Relaxed structures: P-3m1 PdTe2(0001) on Fm-3m Cu(111)

3 cells of PdTe2(0001) on 7 of Cu(111), with [1-100] along [2-31]; the film is strained by −4.9% and −4.9% in the plane and +6.9% along its normal. The learned potential PET-MAD placed the film on the substrate, for up to three pairs of terminations. DFT then relaxed up to 6 Å on each side of the interface, with the rest of the substrate held and the rest of the film rigid, and the same atoms of each slab alone.

The interface (42 Cu, 9 Pd and 18 Te atoms), relaxed in r2SCAN+rVV10:
69
Lattice="-1.262 6.5574 0 -5.0479 -4.3716 0 0 0 40.32" pbc="T T F"
Cu -5.047 -1.462 6.9
Cu -2.523 -1.462 6.9
Cu -3.785 0.724 6.9
Cu -1.261 0.724 6.9
Cu -5.047 2.91 6.9
Cu -2.523 2.91 6.9
Cu -1.261 5.095 6.9
Cu -5.048 -2.92 8.928
Cu -3.786 -0.734 8.928
Cu -1.262 -0.734 8.928
Cu -5.048 1.452 8.928
Cu -2.524 1.452 8.928
Cu -3.786 3.638 8.928
Cu -1.262 3.638 8.928
Cu -3.781 -2.184 10.96
Cu -5.043 0.002 10.96
Cu -2.519 0.002 10.96
Cu -6.305 2.188 10.96
Cu -3.781 2.188 10.96
Cu -1.257 2.188 10.96
Cu -2.519 4.374 10.96
Cu -5.047 -1.454 13.006
Cu -2.52 -1.456 13.012
Cu -3.785 0.732 13.015
Cu -1.262 0.732 13.005
Cu -5.046 2.917 13.006
Cu -2.522 2.92 13.013
Cu -1.264 5.102 13.012
Cu -5.041 -2.916 15.046
Cu -3.777 -0.734 15.054
Cu -1.258 -0.72 15.061
Cu -5.045 1.458 15.057
Cu -2.512 1.46 15.055
Cu -3.785 3.633 15.061
Cu -1.242 3.64 15.062
Cu -3.773 -2.175 17.099
Cu -5.043 0.008 17.107
Cu -2.517 -0.008 17.101
Cu -6.294 2.18 17.104
Cu -3.767 2.189 17.107
Cu -1.261 2.183 17.105
Cu -2.514 4.371 17.051
Te -5.02 -2.91 19.352
Te -3.757 0.727 19.366
Te -2.493 4.374 19.54
Pd -5.428 -0.73 20.992
Pd -1.655 0.02 20.986
Pd -4.194 2.912 20.985
Te -3.339 -1.455 22.467
Te -5.863 1.469 22.469
Te -2.076 2.188 22.467
Te -5.04 -2.891 24.935
Te -3.779 0.752 24.935
Te -2.517 4.395 24.935
Pd -5.462 -0.705 26.425
Pd -1.676 0.023 26.425
Pd -4.2 2.938 26.425
Te -3.359 -1.433 27.918
Te -5.883 1.481 27.918
Te -2.097 2.21 27.918
Te -5.037 -2.891 30.488
Te -3.775 0.752 30.488
Te -2.513 4.395 30.488
Pd -5.458 -0.706 31.959
Pd -1.672 0.022 31.959
Pd -4.196 2.937 31.959
Te -3.354 -1.434 33.464
Te -5.878 1.48 33.464
Te -2.092 2.209 33.464

The strained slab of P-3m1 PdTe2(0001) alone (9 Pd and 18 Te atoms), relaxed in r2SCAN+rVV10:
27
Lattice="-1.262 6.5574 0 -5.0479 -4.3716 0 0 0 28" pbc="T T F"
Te -5.018 -2.913 6.96
Te -3.756 0.73 6.96
Te -2.494 4.373 6.96
Pd -5.438 -0.727 8.466
Pd -1.652 0.001 8.466
Pd -4.176 2.916 8.466
Te -3.335 -1.455 9.937
Te -5.859 1.459 9.937
Te -2.073 2.188 9.937
Te -5.017 -2.909 12.51
Te -3.755 0.734 12.51
Te -2.493 4.377 12.51
Pd -5.438 -0.722 14.001
Pd -1.652 0.006 14.001
Pd -4.176 2.921 14.001
Te -3.335 -1.45 15.494
Te -5.859 1.464 15.494
Te -2.073 2.193 15.494
Te -5.013 -2.908 18.063
Te -3.751 0.735 18.063
Te -2.489 4.378 18.063
Pd -5.434 -0.723 19.535
Pd -1.648 0.005 19.535
Pd -4.172 2.92 19.535
Te -3.331 -1.451 21.04
Te -5.854 1.463 21.04
Te -2.069 2.192 21.04
